Relaxed surfaces of Ti2O3 (Immm)

Miller indices refer to the conventional cell with roughly a = 3.0 Å, b = 9.2 Å, c = 4.0 Å. A slab's termination, or an adsorbate's site, needn't be the most stable one. Unless it was free, the lattice is the bulk crystal's, which may come from another functional.

A (270) slab with H2O added as an adsorbate (H2O97Ti64), relaxed in r2SCAN+U with the first 40 atoms held:
163
Lattice="7.6704 0 0 0 26.5741 0 0 0 21.7259" pbc="T T F"
O 5.769 4.209 6.027
O 1.893 4.37 6.012
O 0.016 10.858 6.031
O 3.808 11.01 6.013
O 1.938 17.496 6.037
O 5.727 17.654 6.016
O 3.852 24.137 6.035
O 7.649 24.296 6.015
O 0.01 1.768 6.349
Ti 1.919 6.472 6.318
Ti 5.755 6.478 6.3
O 1.926 8.414 6.349
Ti 0.004 13.121 6.305
Ti 3.838 13.115 6.315
Ti 1.925 19.766 6.305
Ti 5.759 19.751 6.323
Ti 0.003 26.401 6.313
Ti 3.841 26.409 6.305
O 3.759 1.863 6.382
Ti 0.012 3.861 6.413
Ti 3.89 3.87 6.415
O 5.675 8.507 6.376
Ti 1.932 10.505 6.416
Ti 5.808 10.51 6.417
O 3.851 15.055 6.351
O 7.58 15.151 6.383
Ti 0.064 17.147 6.424
Ti 3.853 17.147 6.419
O 5.768 21.696 6.354
O 1.841 21.792 6.387
Ti 1.974 23.8 6.423
Ti 5.769 23.787 6.416
O 3.884 6.043 6.463
O 7.615 6.048 6.464
O 1.861 12.69 6.467
O 5.803 12.68 6.472
O 0.054 19.324 6.475
O 3.784 19.334 6.47
O 1.97 25.97 6.471
O 5.698 25.972 6.467
O 1.907 6.356 8.34
O 3.829 12.992 8.339
O 5.747 19.639 8.345
O 7.665 26.281 8.338
Ti 0.002 1.879 8.383
Ti 3.833 1.887 8.375
O 5.751 6.347 8.353
Ti 1.917 8.524 8.382
Ti 5.747 8.528 8.37
O 7.668 12.994 8.362
Ti 0.01 15.175 8.376
Ti 3.84 15.167 8.385
O 1.919 19.628 8.362
Ti 1.917 21.819 8.38
Ti 5.758 21.812 8.389
O 3.836 26.281 8.362
O 0.008 3.951 8.473
O 3.847 3.965 8.481
O 1.91 10.594 8.478
O 5.736 10.606 8.482
O 3.851 17.236 8.481
O 7.661 17.248 8.486
O 1.935 23.89 8.486
O 5.762 23.879 8.472
Ti 3.831 6.02 8.637
Ti 7.655 6.017 8.64
Ti 1.912 12.658 8.646
Ti 5.76 12.663 8.638
Ti 0.003 19.309 8.641
Ti 3.827 19.307 8.649
Ti 1.918 25.945 8.643
Ti 5.74 25.945 8.643
O 1.907 1.51 8.703
O 5.753 1.51 8.707
O 3.821 8.157 8.702
O 7.666 8.157 8.706
O 1.922 14.799 8.699
O 5.747 14.793 8.714
O 3.836 21.44 8.717
O 7.663 21.443 8.715
O 3.842 1.859 10.526
O 7.667 1.857 10.522
O 1.911 8.492 10.52
O 5.756 8.499 10.52
O 3.839 15.14 10.523
O 7.668 15.14 10.526
O 1.92 21.771 10.539
O 5.751 21.783 10.525
Ti 0.008 3.991 10.583
Ti 3.831 3.99 10.585
Ti 1.924 10.627 10.589
Ti 5.748 10.633 10.581
Ti 0.011 17.274 10.584
Ti 3.831 17.278 10.588
Ti 1.9 23.918 10.6
Ti 5.774 23.923 10.59
O 3.82 6.047 10.74
O 7.65 6.058 10.749
O 1.91 12.684 10.748
O 7.623 19.328 10.748
O 1.912 25.979 10.745
Ti 5.747 1.486 10.844
Ti 7.66 8.125 10.842
O 5.744 12.702 10.753
Ti 5.762 14.769 10.842
O 3.841 19.344 10.763
O 5.733 25.994 10.752
Ti 1.917 1.478 10.853
O 1.912 3.664 10.864
O 5.755 3.66 10.889
Ti 3.832 8.12 10.853
O 3.832 10.307 10.872
O 7.669 10.297 10.884
Ti 1.923 14.76 10.858
O 1.919 16.94 10.869
O 5.745 16.945 10.898
Ti 0.001 21.41 10.868
Ti 3.833 21.42 10.853
O 3.835 23.583 10.888
O 7.666 23.594 10.87
O 1.866 23.897 12.745
O 5.798 23.916 12.738
O 1.993 1.505 12.847
O 0.05 3.966 12.76
O 3.779 3.971 12.758
Ti 3.774 6.137 12.807
Ti 7.651 6.145 12.811
O 3.915 8.143 12.846
O 1.972 10.589 12.771
O 5.705 10.615 12.752
Ti 1.962 12.774 12.815
Ti 5.757 12.779 12.811
O 1.851 14.786 12.848
O 0.044 17.232 12.76
O 3.779 17.255 12.767
Ti 3.811 19.434 12.821
Ti 7.665 19.38 12.803
Ti 1.858 26.073 12.808
Ti 5.733 26.086 12.811
O 5.735 1.601 12.88
Ti 1.908 3.526 12.921
Ti 5.745 3.539 12.914
O 7.652 8.236 12.876
Ti 3.836 10.166 12.925
Ti 7.665 10.174 12.907
O 5.761 14.869 12.882
Ti 1.921 16.813 12.929
Ti 5.747 16.8 12.919
O 7.664 21.419 12.874
O 3.853 21.526 12.889
Ti 3.837 23.478 12.907
Ti 7.653 23.497 13.002
O 5.771 5.644 13.215
O 1.895 5.8 13.195
O 7.652 12.28 13.216
O 3.846 12.437 13.2
O 5.742 18.921 13.235
O 1.925 19.081 13.21
O 3.851 25.576 13.222
O 7.649 25.745 13.196
H 0.227 21.885 14.591
O 0.139 22.75 15.068
H 0.937 22.891 15.583

A (270) slab with NH3 added as an adsorbate (H3NO96Ti64), relaxed in r2SCAN+U with the first 40 atoms held:
164
Lattice="7.6704 0 0 0 26.5741 0 0 0 21.7259" pbc="T T F"
O 5.769 4.209 6.027
O 1.893 4.37 6.012
O 0.016 10.858 6.031
O 3.808 11.01 6.013
O 1.938 17.496 6.037
O 5.727 17.654 6.016
O 3.852 24.137 6.035
O 7.649 24.296 6.015
O 0.01 1.768 6.349
Ti 1.919 6.472 6.318
Ti 5.755 6.478 6.3
O 1.926 8.414 6.349
Ti 0.004 13.121 6.305
Ti 3.838 13.115 6.315
Ti 1.925 19.766 6.305
Ti 5.759 19.751 6.323
Ti 0.003 26.401 6.313
Ti 3.841 26.409 6.305
O 3.759 1.863 6.382
Ti 0.012 3.861 6.413
Ti 3.89 3.87 6.415
O 5.675 8.507 6.376
Ti 1.932 10.505 6.416
Ti 5.808 10.51 6.417
O 3.851 15.055 6.351
O 7.58 15.151 6.383
Ti 0.064 17.147 6.424
Ti 3.853 17.147 6.419
O 5.768 21.696 6.354
O 1.841 21.792 6.387
Ti 1.974 23.8 6.423
Ti 5.769 23.787 6.416
O 3.884 6.043 6.463
O 7.615 6.048 6.464
O 1.861 12.69 6.467
O 5.803 12.68 6.472
O 0.054 19.324 6.475
O 3.784 19.334 6.47
O 1.97 25.97 6.471
O 5.698 25.972 6.467
O 1.908 6.356 8.341
O 3.829 12.993 8.34
O 5.75 19.638 8.344
O 7.663 26.281 8.338
Ti 0 1.882 8.383
Ti 3.832 1.889 8.375
O 5.751 6.348 8.353
Ti 1.918 8.524 8.382
Ti 5.748 8.528 8.371
O 7.668 12.995 8.363
Ti 0.009 15.176 8.376
Ti 3.839 15.168 8.385
O 1.919 19.633 8.362
Ti 1.922 21.818 8.377
Ti 5.764 21.81 8.387
O 3.836 26.277 8.363
O 0.003 3.95 8.471
O 3.852 3.964 8.479
O 1.912 10.595 8.478
O 5.736 10.607 8.482
O 3.846 17.237 8.48
O 7.644 17.249 8.486
O 1.933 23.893 8.491
O 5.767 23.879 8.476
Ti 3.831 6.016 8.639
Ti 7.655 6.014 8.641
Ti 1.911 12.659 8.646
Ti 5.76 12.665 8.639
Ti 0.01 19.305 8.647
Ti 3.834 19.306 8.645
Ti 5.739 25.948 8.643
Ti 1.917 25.951 8.642
O 1.904 1.509 8.7
O 5.751 1.508 8.709
O 3.822 8.156 8.705
O 7.667 8.157 8.708
O 1.921 14.8 8.699
O 5.746 14.794 8.714
O 3.839 21.441 8.713
O 7.669 21.443 8.712
O 3.841 1.851 10.526
O 7.664 1.853 10.523
O 1.912 8.494 10.522
O 5.757 8.503 10.521
O 3.837 15.144 10.524
O 7.667 15.145 10.526
O 1.923 21.775 10.538
O 5.749 21.789 10.517
Ti 0.023 3.989 10.592
Ti 3.812 3.986 10.591
Ti 1.925 10.63 10.587
Ti 5.749 10.638 10.581
Ti 0.011 17.282 10.588
Ti 3.83 17.279 10.588
Ti 1.915 23.917 10.59
Ti 5.762 23.923 10.586
O 3.83 6.05 10.743
O 1.909 12.687 10.748
O 1.898 25.968 10.745
Ti 5.743 1.492 10.847
O 7.65 6.061 10.752
Ti 7.662 8.127 10.843
O 5.744 12.707 10.754
Ti 5.761 14.776 10.845
O 3.846 19.346 10.756
O 7.628 19.332 10.751
Ti 3.843 21.415 10.849
O 5.738 25.992 10.754
Ti 1.912 1.477 10.855
O 1.913 3.651 10.856
O 5.753 3.662 10.885
Ti 3.834 8.123 10.854
O 0 10.3 10.883
O 3.833 10.31 10.871
Ti 1.922 14.763 10.859
O 1.918 16.944 10.868
O 5.745 16.951 10.895
Ti 0.008 21.409 10.861
O 3.835 23.584 10.889
O 7.666 23.593 10.876
O 0.05 3.973 12.748
O 3.773 3.979 12.747
O 2.009 1.484 12.841
Ti 3.77 6.145 12.804
Ti 7.652 6.148 12.81
O 1.973 10.594 12.772
O 5.706 10.624 12.753
Ti 1.959 12.781 12.815
Ti 5.755 12.791 12.812
O 1.853 14.793 12.849
O 0.05 17.256 12.763
O 3.78 17.257 12.764
Ti 0.042 19.425 12.816
Ti 3.845 19.437 12.817
O 1.855 23.885 12.781
O 5.794 23.904 12.751
Ti 1.847 26.069 12.805
Ti 5.731 26.075 12.81
O 5.737 1.603 12.89
Ti 5.742 3.549 12.9
O 3.917 8.149 12.85
O 7.648 8.243 12.878
Ti 3.838 10.175 12.923
Ti 7.666 10.181 12.905
O 5.765 14.883 12.881
Ti 1.921 16.821 12.928
Ti 5.755 16.822 12.917
O 7.586 21.435 12.856
O 3.854 21.527 12.884
Ti 3.833 23.471 12.911
Ti 7.663 23.455 12.929
Ti 1.908 3.529 13.005
O 5.771 5.645 13.233
O 1.894 5.823 13.214
O 7.655 12.287 13.218
O 3.847 12.446 13.202
O 5.73 18.931 13.229
O 1.93 19.092 13.199
O 3.853 25.57 13.23
O 7.646 25.73 13.216
N 1.92 3.202 15.232
H 2.674 2.546 15.406
H 1.064 2.734 15.507
H 2.051 4.009 15.832

A (270) slab with NH3 added as an adsorbate (H3NO96Ti64), relaxed in r2SCAN+U with the first 40 atoms held:
164
Lattice="7.6704 0 0 0 26.5741 0 0 0 21.7259" pbc="T T F"
O 5.769 4.209 6.027
O 1.893 4.37 6.012
O 0.016 10.858 6.031
O 3.808 11.01 6.013
O 1.938 17.496 6.037
O 5.727 17.654 6.016
O 3.852 24.137 6.035
O 7.649 24.296 6.015
O 0.01 1.768 6.349
Ti 1.919 6.472 6.318
Ti 5.755 6.478 6.3
O 1.926 8.414 6.349
Ti 0.004 13.121 6.305
Ti 3.838 13.115 6.315
Ti 1.925 19.766 6.305
Ti 5.759 19.751 6.323
Ti 0.003 26.401 6.313
Ti 3.841 26.409 6.305
O 3.759 1.863 6.382
Ti 0.012 3.861 6.413
Ti 3.89 3.87 6.415
O 5.675 8.507 6.376
Ti 1.932 10.505 6.416
Ti 5.808 10.51 6.417
O 3.851 15.055 6.351
O 7.58 15.151 6.383
Ti 0.064 17.147 6.424
Ti 3.853 17.147 6.419
O 5.768 21.696 6.354
O 1.841 21.792 6.387
Ti 1.974 23.8 6.423
Ti 5.769 23.787 6.416
O 3.884 6.043 6.463
O 7.615 6.048 6.464
O 1.861 12.69 6.467
O 5.803 12.68 6.472
O 0.054 19.324 6.475
O 3.784 19.334 6.47
O 1.97 25.97 6.471
O 5.698 25.972 6.467
O 1.907 6.357 8.339
O 3.829 12.993 8.34
O 5.75 19.638 8.344
O 7.666 26.28 8.338
Ti 0.002 1.882 8.384
Ti 3.835 1.89 8.375
O 5.751 6.348 8.353
Ti 1.917 8.525 8.382
Ti 5.747 8.529 8.37
O 7.668 12.995 8.362
Ti 0.009 15.176 8.376
Ti 3.839 15.167 8.385
O 1.919 19.632 8.362
Ti 1.923 21.818 8.377
Ti 5.765 21.809 8.386
O 3.836 26.278 8.363
O 0.012 3.95 8.475
O 3.844 3.964 8.483
O 1.911 10.595 8.478
O 5.735 10.607 8.482
O 3.846 17.237 8.48
O 7.643 17.248 8.486
O 1.927 23.892 8.491
O 5.766 23.879 8.475
Ti 3.83 6.017 8.638
Ti 7.655 6.015 8.641
Ti 1.911 12.659 8.647
Ti 5.76 12.664 8.639
Ti 0.011 19.305 8.647
Ti 3.834 19.305 8.645
Ti 5.741 25.948 8.642
Ti 1.919 25.952 8.643
O 1.908 1.508 8.705
O 5.753 1.51 8.702
O 3.821 8.156 8.703
O 7.666 8.158 8.707
O 1.921 14.8 8.698
O 5.745 14.793 8.714
O 3.84 21.441 8.712
O 7.67 21.442 8.712
O 3.841 1.855 10.527
O 7.668 1.854 10.522
O 1.911 8.495 10.521
O 5.755 8.5 10.521
O 3.837 15.143 10.523
O 7.667 15.145 10.526
O 1.923 21.776 10.537
O 5.749 21.785 10.517
Ti 3.85 3.989 10.596
Ti 7.661 3.988 10.593
Ti 1.924 10.63 10.588
Ti 5.748 10.638 10.581
Ti 0.01 17.281 10.587
Ti 3.83 17.278 10.588
Ti 1.916 23.92 10.59
Ti 5.763 23.917 10.585
O 3.818 6.048 10.74
O 7.658 6.062 10.747
O 1.908 12.688 10.748
O 1.9 25.977 10.75
O 5.737 25.983 10.749
Ti 5.749 1.484 10.848
Ti 7.66 8.127 10.842
O 5.743 12.706 10.753
Ti 5.761 14.775 10.845
O 3.846 19.345 10.755
O 7.628 19.332 10.751
Ti 3.842 21.413 10.848
Ti 1.919 1.486 10.857
O 1.913 3.663 10.861
O 5.755 3.653 10.897
Ti 3.832 8.123 10.852
O 3.832 10.309 10.87
O 7.668 10.301 10.882
Ti 1.921 14.762 10.859
O 1.917 16.943 10.868
O 5.745 16.95 10.894
Ti 0.009 21.408 10.861
O 3.834 23.582 10.889
O 7.668 23.591 10.876
O 0.046 3.975 12.774
O 3.785 3.977 12.774
Ti 3.785 6.145 12.802
Ti 7.648 6.154 12.804
O 1.973 10.598 12.771
O 5.705 10.622 12.753
Ti 1.968 12.783 12.816
Ti 5.76 12.789 12.813
O 1.851 14.793 12.849
O 0.05 17.255 12.763
O 3.779 17.256 12.764
Ti 0.045 19.425 12.816
Ti 3.847 19.434 12.817
O 1.857 23.886 12.779
O 5.795 23.893 12.752
Ti 1.853 26.073 12.811
Ti 5.735 26.058 12.805
O 1.982 1.507 12.858
O 5.741 1.567 12.866
Ti 1.91 3.549 12.907
O 3.903 8.154 12.85
O 7.656 8.246 12.876
Ti 3.837 10.17 12.922
Ti 7.667 10.184 12.903
O 5.764 14.884 12.881
Ti 1.92 16.821 12.928
Ti 5.755 16.821 12.916
O 7.588 21.433 12.857
O 3.852 21.524 12.883
Ti 3.832 23.464 12.91
Ti 7.667 23.452 12.929
Ti 5.748 3.518 12.997
O 5.772 5.691 13.202
O 1.902 5.802 13.209
O 7.651 12.286 13.219
O 3.849 12.449 13.203
O 5.728 18.929 13.228
O 1.93 19.091 13.199
O 3.849 25.566 13.227
O 7.65 25.725 13.215
N 5.722 3.269 15.242
H 4.898 2.746 15.514
H 6.525 2.731 15.547
H 5.719 4.151 15.741

A (270) slab with NH3 added as an adsorbate (H3NO96Ti64), relaxed in r2SCAN+U with the first 40 atoms held:
164
Lattice="7.6704 0 0 0 26.5741 0 0 0 21.7259" pbc="T T F"
O 5.769 4.209 6.027
O 1.893 4.37 6.012
O 0.016 10.858 6.031
O 3.808 11.01 6.013
O 1.938 17.496 6.037
O 5.727 17.654 6.016
O 3.852 24.137 6.035
O 7.649 24.296 6.015
O 0.01 1.768 6.349
Ti 1.919 6.472 6.318
Ti 5.755 6.478 6.3
O 1.926 8.414 6.349
Ti 0.004 13.121 6.305
Ti 3.838 13.115 6.315
Ti 1.925 19.766 6.305
Ti 5.759 19.751 6.323
Ti 0.003 26.401 6.313
Ti 3.841 26.409 6.305
O 3.759 1.863 6.382
Ti 0.012 3.861 6.413
Ti 3.89 3.87 6.415
O 5.675 8.507 6.376
Ti 1.932 10.505 6.416
Ti 5.808 10.51 6.417
O 3.851 15.055 6.351
O 7.58 15.151 6.383
Ti 0.064 17.147 6.424
Ti 3.853 17.147 6.419
O 5.768 21.696 6.354
O 1.841 21.792 6.387
Ti 1.974 23.8 6.423
Ti 5.769 23.787 6.416
O 3.884 6.043 6.463
O 7.615 6.048 6.464
O 1.861 12.69 6.467
O 5.803 12.68 6.472
O 0.054 19.324 6.475
O 3.784 19.334 6.47
O 1.97 25.97 6.471
O 5.698 25.972 6.467
O 1.91 6.353 8.341
O 3.829 12.986 8.342
O 5.748 19.645 8.342
O 7.664 26.285 8.338
Ti 0.003 1.879 8.382
Ti 3.833 1.886 8.373
O 5.75 6.349 8.353
Ti 1.921 8.523 8.38
Ti 5.754 8.531 8.368
O 7.669 12.991 8.364
Ti 0 15.188 8.377
Ti 3.845 15.177 8.386
O 1.921 19.631 8.36
Ti 1.92 21.813 8.377
Ti 5.761 21.808 8.387
O 3.835 26.285 8.363
O 0 3.953 8.474
O 3.83 3.965 8.479
O 1.915 10.589 8.474
O 5.74 10.604 8.485
O 3.865 17.228 8.467
O 7.648 17.244 8.474
O 1.925 23.895 8.489
O 5.766 23.885 8.475
Ti 3.836 6.017 8.634
Ti 7.659 6.015 8.639
Ti 1.91 12.659 8.644
Ti 5.76 12.67 8.644
Ti 0.004 19.299 8.648
Ti 3.829 19.294 8.65
Ti 1.92 25.947 8.642
Ti 5.741 25.944 8.642
O 1.906 1.513 8.704
O 5.752 1.513 8.707
O 3.827 8.156 8.707
O 7.669 8.156 8.709
O 1.921 14.797 8.71
O 5.741 14.79 8.723
O 3.838 21.443 8.715
O 7.666 21.444 8.71
O 3.839 1.86 10.525
O 7.665 1.861 10.522
O 1.916 8.489 10.519
O 5.754 8.496 10.527
O 7.668 15.128 10.529
O 1.925 21.789 10.536
O 5.752 21.801 10.519
Ti 0.003 3.989 10.581
Ti 3.826 3.985 10.582
Ti 1.934 10.623 10.584
Ti 5.759 10.645 10.575
O 3.829 15.123 10.563
Ti 0.049 17.286 10.619
Ti 3.801 17.288 10.626
Ti 1.918 23.923 10.59
Ti 5.766 23.925 10.587
O 3.823 6.051 10.743
O 1.897 12.689 10.75
O 7.631 19.348 10.746
O 1.905 25.985 10.747
Ti 5.746 1.483 10.842
O 7.647 6.058 10.751
Ti 0 8.121 10.841
Ti 3.844 8.116 10.839
O 5.745 12.698 10.766
Ti 1.919 14.79 10.815
O 1.925 16.923 10.818
O 3.861 19.362 10.752
Ti 3.838 21.422 10.848
O 5.739 25.999 10.751
Ti 1.915 1.478 10.853
O 1.909 3.674 10.862
O 5.749 3.662 10.891
O 3.837 10.31 10.871
O 7.668 10.289 10.892
Ti 5.763 14.792 10.856
O 5.752 16.935 10.904
Ti 0.005 21.417 10.858
O 0 23.615 10.873
O 3.839 23.598 10.887
O 3.777 3.954 12.75
O 1.967 10.558 12.724
O 0.055 17.287 12.704
O 3.8 17.299 12.707
O 1.984 1.51 12.849
O 0.042 3.967 12.761
Ti 0.004 6.132 12.813
Ti 3.807 6.094 12.806
O 5.7 10.62 12.778
Ti 1.985 12.625 12.8
Ti 5.765 12.787 12.821
Ti 7.653 19.44 12.816
Ti 3.832 19.461 12.815
O 1.867 23.895 12.775
O 5.805 23.916 12.752
Ti 1.88 26.063 12.815
Ti 5.754 26.074 12.812
O 5.737 1.592 12.88
Ti 1.896 3.509 12.92
Ti 5.74 3.516 12.917
O 3.822 8.135 12.864
O 7.635 8.218 12.878
Ti 3.891 10.071 12.916
Ti 7.665 10.148 12.917
O 1.603 14.755 12.913
O 5.868 14.874 12.89
Ti 5.755 16.85 12.933
O 3.873 21.545 12.883
O 7.635 21.46 12.855
Ti 0.002 23.462 12.93
Ti 3.841 23.473 12.911
H 0.66 14.788 13.142
O 5.744 5.643 13.218
O 1.891 5.796 13.189
O 0.003 12.258 13.23
O 3.848 12.466 13.205
O 5.748 18.957 13.226
O 1.938 19.163 13.19
O 3.851 25.585 13.218
O 7.659 25.751 13.195
Ti 1.925 17.033 13.261
N 1.95 16.846 15.206
H 2.025 15.972 15.711
H 1.941 17.595 15.887

A (270) slab with NH3 added as an adsorbate (H3NO96Ti64), relaxed in r2SCAN+U with the first 40 atoms held:
164
Lattice="7.6704 0 0 0 26.5741 0 0 0 21.7259" pbc="T T F"
O 5.769 4.209 6.027
O 1.893 4.37 6.012
O 0.016 10.858 6.031
O 3.808 11.01 6.013
O 1.938 17.496 6.037
O 5.727 17.654 6.016
O 3.852 24.137 6.035
O 7.649 24.296 6.015
O 0.01 1.768 6.349
Ti 1.919 6.472 6.318
Ti 5.755 6.478 6.3
O 1.926 8.414 6.349
Ti 0.004 13.121 6.305
Ti 3.838 13.115 6.315
Ti 1.925 19.766 6.305
Ti 5.759 19.751 6.323
Ti 0.003 26.401 6.313
Ti 3.841 26.409 6.305
O 3.759 1.863 6.382
Ti 0.012 3.861 6.413
Ti 3.89 3.87 6.415
O 5.675 8.507 6.376
Ti 1.932 10.505 6.416
Ti 5.808 10.51 6.417
O 3.851 15.055 6.351
O 7.58 15.151 6.383
Ti 0.064 17.147 6.424
Ti 3.853 17.147 6.419
O 5.768 21.696 6.354
O 1.841 21.792 6.387
Ti 1.974 23.8 6.423
Ti 5.769 23.787 6.416
O 3.884 6.043 6.463
O 7.615 6.048 6.464
O 1.861 12.69 6.467
O 5.803 12.68 6.472
O 0.054 19.324 6.475
O 3.784 19.334 6.47
O 1.97 25.97 6.471
O 5.698 25.972 6.467
O 1.907 6.355 8.34
O 3.829 12.992 8.34
O 5.75 19.64 8.344
O 7.665 26.282 8.338
Ti 0.002 1.881 8.383
Ti 3.834 1.889 8.374
O 5.751 6.346 8.353
Ti 1.917 8.525 8.382
Ti 5.748 8.53 8.37
O 7.668 12.992 8.362
Ti 0.009 15.177 8.378
Ti 3.841 15.17 8.386
O 1.919 19.634 8.362
Ti 1.922 21.816 8.378
Ti 5.765 21.808 8.387
O 3.836 26.281 8.363
O 0.008 3.951 8.474
O 3.847 3.965 8.481
O 1.906 10.593 8.478
O 5.734 10.606 8.482
O 3.851 17.237 8.476
O 7.641 17.248 8.483
O 1.928 23.894 8.491
O 5.766 23.881 8.476
Ti 3.831 6.021 8.637
Ti 7.655 6.018 8.64
Ti 1.913 12.661 8.646
Ti 5.761 12.667 8.639
Ti 0.011 19.301 8.648
Ti 3.834 19.302 8.646
Ti 1.919 25.949 8.643
Ti 5.741 25.946 8.642
O 1.907 1.51 8.703
O 5.753 1.51 8.707
O 3.821 8.156 8.703
O 7.666 8.156 8.707
O 1.922 14.799 8.696
O 5.746 14.791 8.716
O 3.839 21.442 8.714
O 7.67 21.443 8.715
O 3.841 1.858 10.526
O 7.667 1.858 10.522
O 1.911 8.492 10.52
O 5.756 8.5 10.52
O 3.838 15.139 10.524
O 7.664 15.141 10.525
O 1.923 21.779 10.539
O 5.75 21.792 10.519
Ti 0.008 3.993 10.583
Ti 3.831 3.992 10.584
Ti 1.926 10.628 10.586
Ti 5.749 10.639 10.58
Ti 0.025 17.278 10.596
Ti 3.812 17.276 10.595
Ti 1.917 23.92 10.591
Ti 5.763 23.922 10.586
O 3.82 6.047 10.741
O 1.91 12.681 10.746
O 1.901 25.976 10.748
Ti 5.747 1.486 10.845
O 7.65 6.059 10.75
Ti 7.66 8.128 10.843
O 5.744 12.706 10.756
Ti 5.762 14.781 10.847
O 3.848 19.349 10.757
O 7.63 19.336 10.753
Ti 3.842 21.416 10.849
O 5.738 25.993 10.752
Ti 1.917 1.478 10.853
O 1.912 3.663 10.864
O 5.754 3.66 10.889
Ti 3.833 8.123 10.852
O 3.833 10.307 10.872
O 7.669 10.298 10.885
Ti 1.924 14.764 10.859
O 1.917 16.934 10.86
O 5.745 16.951 10.889
Ti 0.009 21.411 10.862
O 3.835 23.588 10.887
O 7.668 23.598 10.875
O 3.778 17.265 12.748
O 1.988 1.504 12.847
O 0.049 3.967 12.76
O 3.779 3.971 12.759
Ti 3.774 6.14 12.806
Ti 7.65 6.148 12.811
O 3.915 8.144 12.847
O 1.974 10.592 12.771
O 5.706 10.619 12.752
Ti 1.976 12.779 12.807
Ti 5.766 12.789 12.811
O 1.832 14.773 12.84
O 0.05 17.266 12.751
Ti 0.046 19.43 12.813
Ti 3.842 19.439 12.814
O 1.859 23.889 12.781
O 5.795 23.909 12.75
Ti 1.859 26.073 12.814
Ti 5.737 26.078 12.811
O 5.737 1.599 12.88
Ti 1.908 3.53 12.921
Ti 5.745 3.539 12.914
O 7.652 8.24 12.878
Ti 3.84 10.17 12.924
Ti 7.666 10.18 12.906
O 5.764 14.888 12.893
Ti 5.754 16.832 12.903
O 7.584 21.44 12.858
O 3.856 21.532 12.884
Ti 3.836 23.472 12.908
Ti 7.668 23.461 12.927
Ti 1.92 16.826 13.008
O 5.771 5.645 13.217
O 1.895 5.799 13.197
O 7.649 12.282 13.23
O 3.851 12.441 13.216
O 5.727 18.932 13.243
O 1.931 19.113 13.22
O 3.85 25.576 13.219
O 7.651 25.734 13.201
N 1.907 16.54 15.238
H 1.094 15.969 15.447
H 2.718 15.997 15.513
H 1.87 17.377 15.808
